Relaxed surfaces of YZrN2 (R-3m)

Miller indices refer to the conventional cell with roughly a = 3.3 Å, c = 16.6 Å. A slab's termination, or an adsorbate's site, needn't be the most stable one. Unless it was free, the lattice is the bulk crystal's, which may come from another functional.

A (10-14) slab (8 N, 4 Y and 4 Zr atoms), relaxed in RPBE:
16
Lattice="3.3523 0 0 0 6.7535 0 0 0 22.5577" pbc="T T F"
Y 1.676 1.747 7.727
N 0 3.566 7.705
N 0 6.721 7.755
Zr 1.676 5.147 7.886
N 1.676 5.185 9.978
Zr 0 0.093 10.136
N 1.676 1.671 10.055
Y 0 3.387 10.128
Zr 1.676 1.668 12.422
Y 1.676 5.127 12.43
N 0 0.091 12.502
N 0 3.33 12.58
Zr 0 3.368 14.672
Y 0 0.014 14.831
N 1.676 1.794 14.802
N 1.676 4.949 14.853

A (10-14) slab with CO added as an adsorbate (1 C, 16 N, 1 O, 8 Y and 8 Zr atoms), relaxed in RPBE with the first 16 atoms held:
34
Lattice="6.7047 0 0 0 6.7535 0 0 0 22.5577" pbc="T T F"
Y 1.676 1.747 6.477
Y 5.028 1.747 6.477
N 0 3.566 6.455
N 3.352 3.566 6.455
N 0 6.721 6.505
N 3.352 6.721 6.505
Zr 1.676 5.147 6.636
Zr 5.028 5.147 6.636
N 1.676 5.185 8.728
N 5.028 5.185 8.728
N 1.676 1.671 8.805
N 5.028 1.671 8.805
Zr 0 0.093 8.886
Zr 3.352 0.093 8.886
Y 0 3.387 8.878
Y 3.352 3.387 8.878
N 3.352 0.097 11.229
Zr 1.657 1.692 11.196
Zr 5.048 1.692 11.196
Y 1.662 5.111 11.194
Y 5.043 5.111 11.194
N 0 0.099 11.263
N 0 3.327 11.302
N 3.352 3.334 11.328
Zr 3.353 3.374 13.426
N 1.696 1.78 13.525
N 5.009 1.78 13.524
Zr -0.001 3.376 13.508
Y 3.353 0.013 13.565
Y 6.704 0.02 13.599
N 1.698 4.969 13.592
N 5.007 4.969 13.591
C 0.001 3.383 15.94
O 0.002 3.388 17.097

A (10-14) slab with CO added as an adsorbate (1 C, 16 N, 1 O, 8 Y and 8 Zr atoms), relaxed in RPBE with the first 16 atoms held:
34
Lattice="6.7047 0 0 0 6.7535 0 0 0 22.5577" pbc="T T F"
Y 1.676 1.747 6.477
Y 5.028 1.747 6.477
N 0 3.566 6.455
N 3.352 3.566 6.455
N 0 6.721 6.505
N 3.352 6.721 6.505
Zr 1.676 5.147 6.636
Zr 5.028 5.147 6.636
N 1.676 5.185 8.728
N 5.028 5.185 8.728
N 1.676 1.671 8.805
N 5.028 1.671 8.805
Zr 0 0.093 8.886
Zr 3.352 0.093 8.886
Y 0 3.387 8.878
Y 3.352 3.387 8.878
Zr 5.021 1.672 11.141
Zr 1.677 1.691 11.218
Y 1.671 5.122 11.184
Y 5.025 5.103 11.186
N 0.001 0.091 11.251
N 3.35 0.089 11.254
N 0.002 3.328 11.324
N 3.355 3.321 11.349
N 1.698 1.736 13.487
Zr 3.423 3.311 13.523
Zr 6.598 3.352 13.497
N 5.048 4.941 13.54
N 1.683 5.068 13.533
Y 3.396 0.032 13.601
Y 6.675 0.053 13.581
N 5.023 1.795 13.595
C 1.502 4.408 14.75
O 2.572 4.255 15.489

A (10-14) slab (8 N, 4 Y and 4 Zr atoms), relaxed in r2SCAN:
16
Lattice="3.3257 0 0 0 6.7006 0 0 0 22.5007" pbc="T T F"
Y 1.663 1.736 7.72
N 0 3.539 7.713
N 0 6.67 7.764
Zr 1.663 5.108 7.878
N 1.663 1.661 10.031
N 1.663 5.145 9.957
Zr 0 0.094 10.121
Y 0 3.362 10.111
Zr 1.663 1.654 12.38
Y 1.663 5.087 12.39
N 0 0.088 12.47
N 0 3.304 12.543
Zr 0 3.341 14.623
N 1.663 1.779 14.737
Y 0 0.012 14.78
N 1.663 4.91 14.788

A (10-14) slab with H added as an adsorbate (1 H, 16 N, 8 Y and 8 Zr atoms), relaxed in r2SCAN with the first 16 atoms held:
33
Lattice="6.6514 0 0 0 6.7006 0 0 0 22.5007" pbc="T T F"
Y 1.663 1.736 6.47
Y 4.989 1.736 6.47
N 0 3.539 6.463
N 3.326 3.539 6.463
N 0 6.67 6.514
N 3.326 6.67 6.514
Zr 1.663 5.108 6.628
Zr 4.989 5.108 6.628
N 1.663 5.145 8.707
N 4.989 5.145 8.707
N 1.663 1.661 8.781
N 4.989 1.661 8.781
Zr 0 0.094 8.871
Zr 3.326 0.094 8.871
Y 0 3.362 8.861
Y 3.326 3.362 8.861
N 0.001 0.1 11.247
N 3.325 0.1 11.247
Zr 1.663 1.645 11.158
Zr 4.988 1.633 11.156
Y 1.663 5.103 11.151
Y 4.988 5.114 11.173
N 3.334 3.304 11.276
N 6.643 3.304 11.276
N 1.663 1.838 13.359
Zr 0.01 3.341 13.357
Zr 3.315 3.341 13.357
N 1.663 4.83 13.444
N 4.988 1.759 13.495
N 4.988 4.916 13.558
Y 0.059 0.004 13.723
Y 3.266 0.004 13.723
H 1.662 0.052 15.31

A (10-14) slab with H added as an adsorbate (1 H, 16 N, 8 Y and 8 Zr atoms), relaxed in r2SCAN with the first 16 atoms held:
33
Lattice="6.6514 0 0 0 6.7006 0 0 0 22.5007" pbc="T T F"
Y 1.663 1.736 6.47
Y 4.989 1.736 6.47
N 0 3.539 6.463
N 3.326 3.539 6.463
N 0 6.67 6.514
N 3.326 6.67 6.514
Zr 1.663 5.108 6.628
Zr 4.989 5.108 6.628
N 1.663 5.145 8.707
N 4.989 5.145 8.707
N 1.663 1.661 8.781
N 4.989 1.661 8.781
Zr 0 0.094 8.871
Zr 3.326 0.094 8.871
Y 0 3.362 8.861
Y 3.326 3.362 8.861
N 0 0.114 11.247
N 3.326 0.102 11.203
Zr 1.642 1.687 11.171
Zr 5.009 1.687 11.171
Y 1.641 5.081 11.163
Y 5.011 5.081 11.163
N 0 3.297 11.274
N 3.326 3.315 11.294
N 1.715 1.775 13.404
N 4.937 1.775 13.404
Zr 3.326 3.329 13.38
Y 3.326 0.01 13.53
N 1.649 4.933 13.546
N 5.002 4.933 13.546
Y 0 0.089 13.603
Zr 0 3.413 13.591
H 0 2.753 15.438
